Relaxed structures: Be3Al on amorphous SiO2

The learned potential PET-MAD made the oxide and the electrode by melting and quenching. DFT then relaxed the atoms toward forces of 0.1 eV/Å.

A periodic stack of oxide and electrode (Al30Be88O68Si34), relaxed in r2SCAN:
220
Lattice="10.5 0 0 0 10.5 0 0 0 26.2665" pbc="T T T"
Si 2.794 7.97 0.103
O 2.391 6.393 0.159
O 6.933 8.71 0.222
O 8.819 4.077 0.282
Si 5.479 9.405 0.502
O 9.365 9.789 0.459
Si 3.381 3.283 0.78
O 7.027 2.251 0.996
Si 8.27 8.818 1.134
O 2.255 8.907 1.295
O 8.998 7.38 1.437
Si 8.401 2.997 1.456
O 2.821 2.007 1.58
O 9.605 1.926 1.68
O 3.911 4.381 1.842
O 5.239 9.586 2.086
O 7.771 9.331 2.582
O 0.534 10.23 2.643
Si 2.004 9.513 2.795
O 8.03 3.693 2.886
Si 10.296 1.159 2.968
Si 9.2 7.042 3.001
Si 2.555 1.816 3.176
Si 6.327 9.687 3.277
O 2.914 0.241 3.397
O 1.001 2.105 3.507
Si 4.085 4.324 3.453
O 10.146 5.79 3.548
O 2.429 8.231 3.705
O 5.641 4.228 3.838
O 7.763 6.874 3.757
O 6.578 0.621 3.927
O 10.099 8.105 3.911
O 3.411 2.934 3.978
O 3.42 5.687 3.999
O 9.16 1.025 4.069
Si 7.143 3.83 4.238
O 5.768 8.742 4.432
Si 2.866 7.033 4.703
Si 0.013 6.8 4.851
Si 7.829 0.908 5.001
O 7.271 2.528 5.24
O 7.67 4.863 5.332
Si 7.82 6.448 5.348
O 1.473 6.656 5.466
O 3.966 7.495 5.777
O 9.316 6.713 5.944
Si 5.435 8.166 5.893
O 6.614 7.095 6.171
Be 7.528 2.351 6.836
Be 8.247 0.388 7.04
O 5.383 9.215 7.118
Be 10.365 0.227 7.546
Al 2.083 10.141 7.751
Be 9.373 2.111 8.041
Be 6.623 9.739 8.037
Al 1.846 3.826 8.09
Be 8.757 9.349 8.206
Be 4.344 9.389 8.363
Al 3.514 1.638 8.518
Al 1.072 6.45 8.541
Be 0.327 8.84 8.566
Al 3.586 6.147 8.666
Be 7.462 1.414 8.754
Al 7.745 3.798 8.757
Be 9.425 7.308 8.797
Be 0.858 1.581 8.906
Be 5.622 2.758 8.989
Be 5.669 4.993 9.145
Be 7.608 6.073 9.151
Be 9.578 5.239 9.269
Be 5.718 7.077 9.265
Be 9.525 0.543 9.524
Be 5.56 0.642 9.523
Be 7.575 8.1 9.503
Be 2.326 8.544 9.496
Be 3.89 3.856 9.564
Be 0.26 3.579 10.008
Be 5.801 9.052 10.078
Be 7.546 10.151 10.102
Be 8.981 2.431 10.237
Be 9.357 9.016 10.203
Be 0.889 10.143 10.197
Be 2.174 2.679 10.297
Be 2.162 4.785 10.354
Be 4.138 7.857 10.423
Be 0.503 7.873 10.459
Be 2.322 6.844 10.745
Be 8.934 6.831 10.74
Al 3.763 10.193 10.713
Be 4.321 2.06 10.768
Al 6.766 1.943 11.043
Be 4.133 5.764 10.986
Be 0.279 1.685 11.125
Be 0.402 5.738 11.083
Be 5.415 4.047 11.201
Al 6.591 6.376 11.406
Al 8.828 4.457 11.566
Be 7.81 8.588 11.685
Be 3.397 3.733 11.753
Al 8.813 0.414 11.942
Be 1.159 3.63 11.978
Al 1.803 8.929 12.19
Al 2.432 1.375 12.321
Be 2.312 5.436 12.401
Al 5.544 8.795 12.373
Al 9.956 7.511 12.644
Be 4.997 2.773 12.809
Be 3.639 7.204 12.812
Be 4.476 5.06 13.118
Be 6.58 4.643 13.29
Be 0.296 5.149 13.34
Be 3.748 10.085 13.317
Al 7.304 2.376 13.541
Al 10.451 1.664 13.596
Be 5.732 6.781 13.67
Be 1.573 6.812 13.861
Be 8.802 4.323 14.034
Al 2.711 3.745 14.19
Be 1.825 0.15 14.266
Be 8.343 0.577 14.399
Be 3.776 1.546 14.415
Be 2.636 8.566 14.445
Be 0.493 8.72 14.358
Al 5.972 0.045 14.489
Al 8.488 8.739 14.459
Be 7.594 6.041 14.762
Be 4.695 8.391 14.801
Be 5.102 3.335 14.863
Be 10.061 6.546 14.898
Be 3.472 6.581 15.073
Be 5.485 5.425 15.185
Be 8.823 2.537 15.436
Al 0.369 3.643 15.403
Be 7.151 4.024 15.353
Be 10.155 10.476 15.432
Be 3.606 10.238 15.498
Be 1.772 5.424 15.645
Be 6.535 7.561 15.574
Be 1.479 7.474 15.852
Be 8.905 4.901 16.091
Be 1.537 9.586 16.084
Be 3.753 4.822 16.417
Be 8.494 7.098 16.439
Be 10.174 8.418 16.404
Al 2.061 1.418 16.519
Be 3.282 8.438 16.525
Al 7.715 0.715 16.742
Al 4.777 1.646 16.794
Be 5.558 3.89 16.802
Be 4.891 6.946 16.829
Be 6.925 5.631 16.901
Be 0.046 6.228 16.852
Al 5.528 9.406 17.027
Al 10.18 2.247 17.571
Be 0.208 10.327 17.612
Al 7.581 3.216 17.672
Al 2.787 6.516 17.799
Be 6.793 7.523 17.774
Be 1.377 8.375 17.814
Be 8.433 9.078 17.759
Al 1.415 4.31 17.861
Be 5.173 5.354 18.258
Al 9.405 4.835 18.62
Be 8.936 7.189 18.56
Be 8.962 0.448 18.694
Be 0.515 6.668 18.867
Be 10.255 8.844 19.072
O 5.154 5.101 20.039
O 3.825 10.239 20.012
O 3.838 2.572 20.137
O 8.471 0.797 20.279
O 5.495 7.862 20.301
O 6.164 0.092 20.742
O 6.363 2.795 20.657
Si 5.046 9.389 20.7
O 10.477 9.422 20.677
Si 3.442 1.136 20.79
Si 4.94 3.584 20.776
O 1.829 1.056 20.97
Si 7.071 1.398 21.014
Si 5.425 6.433 21.082
Si 9.109 10.142 21.301
Si 0.935 10.415 21.64
O 6.73 6.005 21.992
O 7.987 9.214 21.961
O 4.14 6.423 22.08
O 4.553 9.119 22.236
O 10.074 0.508 22.329
O 4.212 1.149 22.256
O 4.466 3.921 22.296
O 7.694 1.618 22.496
O 1.746 9.518 22.675
Si 4.13 5.243 23.212
Si 4.625 10.392 23.23
Si 7.388 9.161 23.498
Si 6.797 6.184 23.65
O 6.196 10.28 23.725
O 6.678 7.777 23.814
O 9.018 3.488 23.925
Si 8.059 2.188 23.973
O 2.737 5.244 24.017
O 5.423 5.485 24.191
O 8.777 9.269 24.314
Si 1.979 9.743 24.262
O 3.461 10.428 24.373
O 8.106 5.74 24.498
O 6.63 2.443 24.68
O 0.697 0.002 24.905
O 8.856 1.211 24.974
O 2.06 8.321 24.969
Si 9.203 4.65 25.06
O 0.231 5.252 25.083
Si 9.611 10.324 25.223
Si 1.844 5.233 25.398
Si 5.962 1.968 26.082
O 4.624 2.856 26.124
O 2.178 3.841 26.134
O 5.52 0.409 26.166
O 4.374 8.359 26.2

A periodic stack of oxide and electrode (Al30Be88O68Si34), relaxed in r2SCAN:
220
Lattice="10.5 0 0 0 10.5 0 0 0 27.2176" pbc="T T T"
O 3.931 0.591 0.048
O 1.718 6.626 -0.001
O 2.926 4.332 0.72
O 10.242 8.167 1.033
O 5.494 9.177 0.962
Si 6.914 8.435 1.082
Si 0.759 6.933 1.271
O 8.059 9.547 1.325
Si 4.458 10.347 1.351
O 10.498 5.505 1.461
O 10.363 0.229 1.857
O 1.981 2.022 1.92
Si 9.543 9.337 1.928
O 3.181 9.56 1.981
Si 2.689 3.503 2.119
O 5.152 0.988 2.268
O 6.781 7.305 2.272
O 10.132 2.88 2.446
Si 0.55 1.52 2.563
O 1.635 7.435 2.563
Si 0.069 4.436 2.69
O 4.064 3.255 2.939
O 4.178 7.239 2.92
Si 2.935 8.296 2.963
O 1.662 4.351 3.062
Si 5.662 7.641 3.391
O 9.292 8.799 3.431
Si 4.795 1.927 3.528
O 9.64 5.169 3.749
O 5.76 9.284 3.663
O 0.837 0.963 4.085
O 6.101 2.378 4.39
O 2.844 8.976 4.44
O 3.819 1.063 4.497
O 8.824 2.555 4.914
O 7.307 4.718 4.929
O 5.963 7.345 4.986
Si 9.049 8.635 5.017
Si 8.774 5.459 5.055
Si 7.313 3.084 5.171
O 8.887 7.049 5.35
Si 6.106 8.989 5.257
Si 3.481 10.204 5.294
O 7.656 9.354 5.545
Si 0.614 0.345 5.566
O 10.335 9.415 5.645
O 4.865 9.704 6.043
O 9.497 4.574 6.222
O 2.164 0.117 6.263
O 10.328 1.394 6.476
Si 9.368 2.754 6.572
O 7.533 2.709 6.817
Al 1.811 4.492 7.503
Be 9.742 4.75 7.744
Al 3.587 6.392 7.889
Be 2.433 0.353 8.043
Be 6.971 2.259 8.237
Al 4.593 1.744 8.379
Be 4.039 4.133 8.404
Be 2.334 2.507 8.64
Be 10.123 7.901 8.657
Be 0.094 3.098 8.767
Al 6.33 5.975 8.806
Be 7.904 8.232 8.756
Al 9.347 10.206 8.821
Be 0.461 5.873 8.903
Be 8.789 6.266 8.879
Al 3.333 8.692 8.898
Be 6.914 10.381 9.034
Be 1.071 9.478 9.274
Be 0.841 1.11 9.567
Be 5.801 3.485 9.712
Al 8.28 4.053 9.717
Be 2.413 5.168 9.804
Be 1.518 7.444 9.834
Be 4.74 10.302 9.76
Be 6.102 8.534 9.876
Be 2.93 1.137 10.173
Be 3.675 3.211 10.249
Be 4.522 5.127 10.396
Al 8.092 1.238 10.736
Be 1.598 2.804 10.728
Be 7.622 6.992 10.7
Be 7.977 9.252 10.723
Be 5.085 1.636 10.809
Be 3.43 6.88 10.831
Al 10.028 6.762 11.007
Be 6.504 5.048 11.115
Be 5.511 6.831 11.143
Be 4.542 8.701 11.21
Be 9.883 2.809 11.262
Be 6.114 10.315 11.33
Al 10.158 9.574 11.511
Al 2.245 8.871 11.668
Be 3.99 0.141 11.812
Be 5.146 3.468 11.836
Be 1.474 0.899 11.89
Al 2.72 4.687 12.106
Be 6.561 8.383 12.055
Be 3.269 2.179 12.186
Al 7.69 3.608 12.52
Be 8.607 7.955 12.463
Be 5.009 5.425 12.659
Be 7.881 9.951 12.658
Be 1.079 2.909 12.821
Al 10.11 4.847 12.806
Be 7.071 6.365 12.799
Be 5.285 1.487 12.981
Al 9.643 1.258 13.273
Al 0.683 7.356 13.485
Be 1.026 9.971 13.577
Al 5.239 9.631 13.69
Be 3.299 0.557 13.796
Be 5.268 7.166 13.808
Be 7.21 8.186 14.029
Al 4.277 3.449 14.107
Be 3.452 5.829 14.196
Be 9.415 9.101 14.184
Be 1.661 4.514 14.324
Be 8.943 6.926 14.425
Al 7.382 0.468 14.605
Be 6.544 2.848 14.602
Be 8.444 4.628 14.618
Be 10.401 3.325 14.755
Al 3.264 8.207 14.772
Al 1.895 2.075 15.047
Be 6.845 6.264 15.026
Be 5.128 1.222 15.179
Be 10.427 5.491 15.283
Be 8.559 2.434 15.371
Be 5.737 7.987 15.849
Be 3.15 4.323 15.91
Be 1.993 6.295 15.869
Be 10.408 7.541 15.947
Al 0.347 10.191 15.994
Al 3.244 0.047 16.248
Al 8.127 8.577 16.22
Be 8.602 5.962 16.321
Be 4.403 6.222 16.252
Be 6.831 1.746 16.413
Be 5.161 3.231 16.396
Be 7.178 4.118 16.369
Be 1.114 3.982 16.512
Be 5.747 10.059 16.494
Be 8.655 0.507 16.607
Be 9.448 4.021 16.573
Be 10.438 2.098 16.717
Be 1.882 8.51 16.744
Be 4.054 8.38 17.147
Be 6.642 6.335 17.22
Be 4.98 1.296 17.5
Al 2.553 2.326 17.6
Be 8.505 2.38 17.702
Al 0.282 5.922 17.834
Be 7.175 0.614 18.137
Be 5.595 4.716 18.137
Be 9.954 0.613 18.218
Be 6.458 2.77 18.226
Be 2.553 7.158 18.195
Al 3.126 4.891 18.335
Be 8.611 7.253 18.258
Be 4.742 6.784 18.366
Al 0.209 8.656 18.363
Al 6.315 8.652 18.428
Be 8.55 9.485 18.434
Be 10.405 3.394 18.51
Al 8.147 4.766 18.514
Be 4.522 2.955 18.934
Be 6.504 6.337 19.441
Be 5.719 1.269 19.717
O 0.233 3.475 20.153
O 5.97 0.251 20.784
Si 4.131 2.699 21.118
O 6.307 6.089 21.066
O 0.359 0.912 21.204
O 2.508 2.452 21.211
Si 0.954 2.405 21.301
O 0.215 8.615 21.292
Si 10.243 4.486 21.438
O 8.639 4.546 21.57
O 0.376 5.961 21.677
O 4.503 4.168 21.771
Si 7.679 5.774 21.989
O 8.575 7.101 22.058
Si 0.407 10.052 22.085
Si 10.189 7.348 22.178
Si 5.444 0.368 22.278
Si 5.305 5.401 22.305
O 4.572 1.728 22.383
O 0.39 3.412 22.467
O 4.486 9.582 22.658
O 1.829 9.968 22.833
O 4.267 6.307 23.096
O 9.61 10.087 23.073
O 6.701 5.242 23.191
O 6.634 0.521 23.392
Si 3.181 9.552 23.617
O 10.425 7.758 23.756
O 2.988 8.108 24.339
Si 9.496 9.01 24.303
O 0.343 1.884 24.516
O 8.044 8.338 24.515
Si 4.045 6.91 24.585
O 3.444 0.109 24.777
Si 6.701 0.83 24.976
O 5.48 7.524 25.02
O 8.192 1.409 25.367
O 5.434 1.762 25.439
Si 6.768 8.348 25.513
Si 9.79 1.107 25.556
O 3.487 5.765 25.61
O 9.945 9.959 25.563
O 6.446 9.918 25.743
Si 3.926 1.224 25.804
O 2.746 2.331 25.787
Si 1.158 2.651 25.758
O 1.214 4.278 25.937
Si 2.351 5.225 26.669
O 0.082 1.887 26.807
O 7.213 7.675 26.914

A periodic stack of oxide and electrode (Al30Be88O68Si34), relaxed in r2SCAN:
220
Lattice="10.5 0 0 0 10.5 0 0 0 27.6033" pbc="T T T"
Si 2.904 5.211 0.062
Si 1.605 9.39 0.306
Si 0.282 6.603 0.39
O 0.51 1.877 0.471
O 1.337 5.365 0.494
O 1.069 7.954 0.765
O 6.287 8.435 0.861
O 3.771 4.375 1.173
Si 3.917 2.74 1.282
O 9.498 6.488 1.358
O 1.694 10.339 1.606
Si 1.242 1.379 1.85
O 2.574 2.262 2.049
O 5.176 2.117 2.089
O 7.011 0.122 2.281
Si 6.688 9.005 2.302
Si 9.136 6.957 2.86
O 7.981 8.134 2.856
Si 6.21 1.325 3.064
O 0.241 1.489 3.112
O 5.26 8.868 3.097
O 0.086 7.329 3.548
O 8.639 5.628 3.641
O 7.111 2.48 3.75
O 3.098 0.058 4.29
O 5.549 0.546 4.341
Si 4.548 9.762 4.256
O 10.426 3.679 4.486
Si 10.476 2.049 4.619
Si 9.359 4.855 4.878
O 2.154 5.794 4.897
Si 0.868 6.823 4.895
O 9.012 1.66 5.267
Si 7.665 2.61 5.273
O 4.325 8.651 5.413
O 1.164 1.439 5.545
O 1.481 8.179 5.525
O 8.138 4.119 5.64
Si 2.622 0.743 5.723
O 10.185 6 5.697
O 4.316 4.489 5.97
O 3.677 1.896 6.174
Si 2.93 8.427 6.25
O 6.408 2.339 6.333
Si 2.985 5.433 6.292
Si 4.684 3.056 6.768
O 2.655 9.978 6.802
O 3.249 6.963 6.947
O 2.118 4.558 7.304
Be 6.782 1.675 7.804
Al 8.585 7.611 8.392
Al 7.526 9.943 8.579
Be 8.821 1.367 8.802
Al 1.574 3.962 8.844
Al 9.569 5.298 8.788
Al 4.964 0.251 8.937
Al 6.898 5.609 8.944
Al 5.582 8.026 8.897
Al 10.238 9.687 8.944
Be 9.922 3.169 9.227
Be 7.815 3.317 9.154
Al 5.313 3.431 9.151
Be 0.325 1.379 9.629
Be 6.894 1.482 9.992
Be 2.596 1.769 10.073
Al 0.239 7.389 10.107
Be 4.917 5.679 10.337
Al 2.611 6.292 10.523
Be 3.225 3.879 10.623
Be 8.858 0.126 10.731
Be 8.633 8.546 10.738
Be 8.884 2.192 10.839
Be 4.806 1.818 10.9
Be 8.785 4.266 10.87
Be 8.543 6.376 10.852
Be 3.546 10.424 10.851
Be 6.514 7.213 11.045
Be 4.429 8.031 11.145
Be 1.377 0.287 11.156
Al 6.35 9.748 11.233
Be 6.811 5.12 11.334
Al 0.699 3.003 11.44
Be 2.266 8.693 11.54
Be 7.018 2.996 11.585
Be 0.012 9.243 11.838
Be 4.995 3.979 11.934
Al 3.012 1.784 12.422
Be 10.047 0.875 12.5
Be 7.886 1.182 12.547
Be 5.391 5.976 12.607
Al 1.009 6.467 12.625
Be 9.291 7.595 12.56
Be 8.526 9.668 12.603
Be 2.555 4.488 12.726
Be 9.314 5.395 12.652
Be 8.983 3.157 12.804
Be 7.447 6.54 12.801
Be 3.384 7.239 12.855
Be 5.668 7.993 13.072
Al 4.119 9.747 13.202
Al 5.535 1.908 13.339
Be 6.756 4.349 13.372
Be 0.357 4.245 13.57
Be 6.641 10.163 13.632
Be 1.013 2.142 13.883
Al 1.796 8.608 13.985
Be 7.582 8.273 14.087
Be 9.791 8.771 14.347
Be 8.838 0.374 14.437
Be 8.764 6.717 14.442
Al 4.514 4.518 14.465
Be 2.57 6.042 14.481
Be 2.555 0.496 14.597
Be 8.849 4.564 14.635
Be 3.425 2.363 14.666
Be 6.621 6.254 14.727
Be 4.362 7.137 14.848
Be 0.505 0.156 14.856
Al 7.759 2.364 14.877
Be 2.058 4.014 14.883
Be 5.694 8.895 15.108
Al 0.324 6.183 15.285
Be 6.05 0.638 15.496
Be 5.333 2.611 15.686
Be 0.151 3.642 15.69
Be 7.555 9.599 15.656
Be 1.697 2.069 15.947
Be 6.882 4.292 15.86
Be 9.866 1.623 16.128
Be 0.825 8.732 16.08
Al 3.459 9.407 16.103
Be 8.254 5.864 16.304
Be 2.485 7.266 16.321
Be 7.188 7.702 16.29
Be 9.3 7.844 16.262
Be 9.566 10.021 16.266
Be 3.663 1.195 16.397
Be 3.398 3.382 16.497
Be 8.794 3.636 16.609
Be 3.843 5.58 16.598
Be 7.855 0.751 16.802
Be 6.09 5.993 16.782
Be 4.845 7.599 16.856
Be 1.746 5.12 16.973
Be 1.067 0.251 17.146
Be 6.915 2.678 17.23
Be 5.307 4.014 17.326
Al 5.886 9.808 17.513
Be 10.04 5.164 17.562
Be 0.733 7.002 17.614
Be 8.211 9.198 17.77
Al 0.07 2.812 18.042
Be 2.042 8.679 18.003
Be 10.402 8.999 17.975
Be 9.569 0.523 18.145
Be 2.799 6.506 18.339
Be 3.351 0.007 18.381
Be 3.496 4.312 18.448
Al 7.68 4.855 18.449
Be 6.581 7.604 18.389
Al 5.044 1.8 18.497
Al 2.456 2.147 18.548
Al 8.991 7.092 18.63
Al 5.057 5.903 19.042
Al 4.184 8.378 19.12
Be 1.141 10.365 19.296
Be 5.994 3.679 19.464
Si 9.472 1.037 20.222
O 5.857 2.271 20.2
O 10.208 2.434 20.74
O 0.326 10.305 20.744
O 8.103 1.01 21.13
O 0.472 7.507 21.154
Si 6.55 1.418 21.402
O 0.975 4.74 21.429
O 5.677 0.052 21.578
Si 0.315 9.01 21.807
Si 0.179 3.382 21.935
Si 1.024 6.247 22.063
O 9.334 9.138 22.405
O 2.508 6.705 22.56
O 6.447 2.25 22.808
O 9.414 3.92 22.826
O 4.179 8.753 22.872
O 1.534 9.117 22.892
O 1.065 2.469 22.964
Si 5.442 9.744 22.969
Si 2.767 8.118 23.341
O 6.803 8.908 23.269
O 0.062 6.202 23.375
Si 8.356 9.136 23.677
Si 9.865 4.899 24.048
O 5.177 0.381 24.113
Si 5.844 1.87 24.268
O 8.52 0.05 24.438
Si 1.022 2.605 24.586
O 8.846 7.98 24.656
O 4.819 2.98 24.827
O 0.512 4.12 24.901
O 8.622 5.375 24.949
O 2.79 7.849 24.941
O 2.442 2.172 25.187
O 0.005 1.646 25.37
O 6.939 1.79 25.457
Si 8.767 6.797 25.722
Si 7.819 0.502 25.834
Si 3.639 2.942 25.924
O 5.149 8.06 26.043
O 3.103 4.421 26.266
O 6.997 9.735 26.346
Si 3.585 7.943 26.355
O 10.176 6.725 26.505
O 7.5 7.079 26.662
Si 10.388 1.019 26.847
Si 6.493 8.323 26.885
O 0.57 10.052 26.854
O 8.8 0.881 27.051
O 3.041 9.227 27.182
O 4.015 2.214 27.336
O 3.444 6.688 27.36

A periodic stack of oxide and electrode (Al30Be88O68Si34), relaxed in r2SCAN:
220
Lattice="10.5 0 0 0 10.5 0 0 0 26.6213" pbc="T T T"
O 3.526 8.883 0.016
Si 7.484 4.247 0.248
O 6.183 5.188 0.26
Si 4.655 5.551 0.611
O 0.091 3.011 0.713
O 8.782 4.99 0.859
O 8.143 8.878 0.923
O 2.637 2.279 0.952
O 7.277 2.889 1.094
O 0.821 5.484 1.343
O 4.595 6.939 1.444
Si 10.143 4.373 1.466
Si 3.586 8.198 1.5
O 4.057 4.398 1.551
O 5.024 1.954 1.956
Si 3.705 2.894 1.984
O 2.118 7.71 1.961
Si 9.084 8.863 2.237
O 10.006 7.55 2.298
O 10.042 10.159 2.303
Si 6.501 2.42 2.416
Si 0.908 6.745 2.366
O 4.114 9.266 2.584
O 9.919 4.132 3.064
O 7.372 1.273 3.168
O 0.954 1.611 3.288
O 3.133 2.979 3.493
O 6.315 3.675 3.459
O 8.13 8.998 3.555
Si 0.145 0.273 3.661
O 1.041 6.068 3.849
O 7.615 6.486 3.877
Si 4.507 9.426 4.14
O 4.909 0.46 4.422
Si 1.918 2.374 4.355
Si 0.174 4.778 4.353
Si 7.246 7.981 4.404
O 5.724 8.398 4.488
O 1.037 9.708 4.466
O 9.49 0.662 4.726
Si 8.023 1.25 4.674
O 1.104 3.631 5.026
Si 6.63 3.554 5.046
O 8.064 2.797 5.165
O 3.341 9.112 5.193
O 2.376 1.247 5.422
O 9.543 5.336 5.397
Si 8.063 5.939 5.367
O 7.061 0.482 5.734
Si 2.108 10.095 5.678
Si 5.504 1.019 5.833
O 5.502 2.655 5.764
O 6.839 4.971 5.779
O 7.83 7.532 5.973
O 4.757 0.534 7.118
Be 7.698 7.498 7.645
Al 10.32 1.442 7.963
Al 2.536 5.711 7.999
Al 1.494 9.843 8.023
Be 6.76 5.681 8.341
Al 4.86 7.013 8.264
Al 0.347 7.233 8.372
Be 4.401 0.504 8.529
Al 4.763 4.15 8.613
Be 8.86 5.534 8.614
Be 8.806 3.037 8.701
Al 0.433 4.097 8.721
Be 9.636 9.537 8.76
Be 1.861 1.827 9.079
Be 7.363 9.443 9.269
Be 8.66 0.861 9.481
Be 7.07 4.048 9.529
Be 8.758 7.728 9.491
Al 2.768 8.031 9.573
Be 5.062 9.05 9.582
Be 2.606 3.938 9.763
Be 6.652 7.524 9.814
Be 2.922 0.042 10.019
Be 3.738 2.107 10.135
Be 5.77 5.618 10.229
Be 3.651 5.741 10.293
Be 10.105 2.431 10.468
Be 9.06 4.259 10.493
Be 7.815 5.902 10.47
Be 1.537 6.08 10.491
Al 0.505 0.259 10.553
Be 4.96 0.344 10.571
Be 7.985 2.476 10.561
Be 9.929 6.209 10.595
Be 0.004 8.352 10.676
Be 5.858 2.307 10.794
Be 8.762 9.753 10.808
Be 7.091 0.543 10.894
Be 4.863 7.41 10.869
Be 4.594 3.959 10.981
Be 1.705 2.419 11.189
Be 0.47 4.294 11.386
Be 6.261 9.085 11.39
Be 6.909 4.101 11.647
Be 3.991 9.168 11.662
Be 9.097 1.051 11.879
Be 2.888 7.174 11.942
Al 8.515 7.81 11.884
Be 6.496 6.589 11.965
Be 1.787 9.244 12.021
Al 2.703 4.661 12.185
Al 3.236 1.001 12.28
Be 9.118 3.139 12.33
Be 5.615 0.677 12.516
Be 7.257 2.001 12.488
Be 10.15 9.566 12.487
Be 0.408 7.433 12.581
Al 8.984 5.453 12.759
Be 5.316 3.057 12.861
Be 4.828 7.368 12.98
Be 7.787 10.335 13.059
Be 1.049 3.062 13.371
Be 1.08 0.725 13.475
Be 7.511 3.67 13.739
Be 3.132 8.375 13.693
Be 8.665 1.872 14.041
Al 5.553 5.202 13.958
Al 0.857 5.542 13.976
Be 3.192 6.261 14.178
Al 7.152 7.286 14.181
Be 9.457 8.303 14.162
Be 0.962 9.149 14.217
Al 5.555 9.489 14.201
Be 9.688 10.47 14.417
Be 9.571 3.829 14.545
Al 3.354 3.822 14.595
Al 6.293 1.617 14.704
Al 3.119 10.485 14.789
Be 0.019 1.946 15.067
Be 4.788 7.385 15.113
Be 7.932 9.426 15.223
Be 7.981 5.162 15.256
Be 2.061 1.95 15.353
Be 7.729 3.138 15.778
Be 0.965 3.698 15.789
Be 0.895 0.186 15.884
Be 1.93 5.613 16.039
Al 2.376 8.034 15.96
Be 10.155 5.284 16.116
Be 10.156 8.966 16.139
Be 6.242 6.196 16.244
Be 6.38 8.347 16.238
Be 4.064 5.54 16.3
Al 8.683 7.158 16.257
Be 4.503 9.306 16.337
Al 8.631 1.052 16.429
Be 6.357 10.425 16.508
Al 5.305 3.17 16.83
Be 9.569 3.407 16.926
Be 2.823 3.547 16.926
Be 0.98 1.948 17.224
Al 3.778 0.952 17.303
Be 0.52 6.858 17.295
Be 4.673 7.416 17.382
Be 7.938 9.466 17.588
Al 7.371 4.51 17.694
Be 0.961 4.694 17.779
Be 2.585 6.695 17.887
Be 3.317 9.045 18.07
Be 5.688 9.233 18.109
Al 10.132 10.394 18.229
Be 1.852 0.094 18.267
Be 5.088 5.214 18.255
Be 9.529 8.074 18.253
Be 1.221 8.571 18.297
Al 7.088 7.176 18.429
Al 9.446 5.603 18.652
O 4.71 4.619 19.712
Al 1.165 6.498 19.868
O 2.234 3.172 20.477
O 7.023 3.282 20.743
Si 3.312 4.379 20.762
O 2.5 5.732 20.802
O 9.9 3.309 20.859
Si 5.804 4.348 21.01
O 0.718 1.087 21.204
Si 0.893 2.696 21.277
Si 8.442 2.763 21.439
O 8.599 1.142 21.466
O 6.402 5.754 21.506
O 8.67 7.051 21.461
Si 10.208 7.668 21.585
O 9.944 9.306 21.593
O 4.467 3.925 21.884
Si 9.963 0.353 21.961
Si 7.419 6.673 22.389
O 1.168 3.059 22.829
O 8.299 3.31 22.935
O 6.691 8.029 22.904
O 0.141 7.32 23.141
O 10.131 0.64 23.553
O 2.256 5.266 23.656
O 7.882 5.816 23.675
Si 1.174 4.118 24.027
Si 8.568 4.408 24.07
O 3.276 7.625 24.241
O 4.899 9.678 24.249
O 10.153 4.618 24.276
Si 6.278 8.755 24.28
Si 0.312 7.772 24.673
O 0.999 9.248 24.716
Si 2.659 6.266 24.856
Si 0.256 0.159 24.966
O 7.467 9.569 24.963
Si 4.191 8.537 25.205
O 1.77 3.598 25.427
O 7.839 3.82 25.365
O 5.63 7.722 25.386
O 9.389 7.868 25.45
O 1.246 6.745 25.507
O 1.257 1.163 25.687
O 3.7 5.67 25.929
Si 8.606 9.168 26.022
O 9.572 10.45 26.042
Si 1.424 2.503 26.552
